Relaxed point defects in Ba2Ga3Ge (P-6m2)

Each is one defect in a periodic cell, named by the atoms that it adds and removes. Nearby atoms may have rearranged, and its site needn't be the most stable one. Unless it was free, the lattice is the bulk crystal's, which may come from another functional.

One Ga vacancy (Ba18Ga26Ge9), relaxed in r2SCAN+rVV10:
53
Lattice="0 0 10.2177 13.0418 0 0 -6.5209 11.2945 0" pbc="T T T"
Ga 2.16 1.263 0
Ga 6.521 1.262 0
Ga 10.882 1.263 0
Ga 0 2.51 0
Ga 4.331 2.518 0
Ga 8.711 2.518 0
Ga 0 5.004 0
Ga 4.331 5.011 0
Ga 8.711 5.011 0
Ga -2.173 6.256 0
Ga 2.173 6.256 0
Ga 6.521 6.275 0
Ga -2.18 8.781 0
Ga 2.18 8.781 0
Ga 6.521 8.803 0
Ga -4.363 10.049 0
Ga 0 10.04 0
Ga 4.363 10.049 0
Ba 6.521 3.766 2.543
Ba -4.348 7.529 2.543
Ba 0 7.532 2.55
Ba 4.348 7.529 2.543
Ba -2.172 11.293 2.55
Ba 2.172 11.293 2.55
Ba 0 0.075 2.656
Ba -2.109 3.727 2.656
Ba 2.109 3.727 2.656
Ge 2.159 1.263 5.109
Ge 6.521 1.28 5.109
Ge 10.882 1.263 5.109
Ga 4.343 2.45 5.109
Ga 8.699 2.45 5.109
Ge 0 5.003 5.109
Ge 4.331 5.01 5.109
Ge 8.711 5.01 5.109
Ga -2.119 6.301 5.109
Ga 2.119 6.301 5.109
Ga 6.521 6.275 5.109
Ge -2.195 8.772 5.109
Ge 2.195 8.772 5.109
Ge 6.521 8.804 5.109
Ga 0 10.04 5.109
Ga -4.297 10.074 5.109
Ga 4.297 10.074 5.109
Ba 0 0.075 7.562
Ba -2.109 3.727 7.562
Ba 2.109 3.727 7.562
Ba 6.521 3.766 7.675
Ba -4.348 7.529 7.675
Ba 0 7.532 7.668
Ba 4.348 7.529 7.675
Ba -2.172 11.293 7.668
Ba 2.172 11.293 7.668
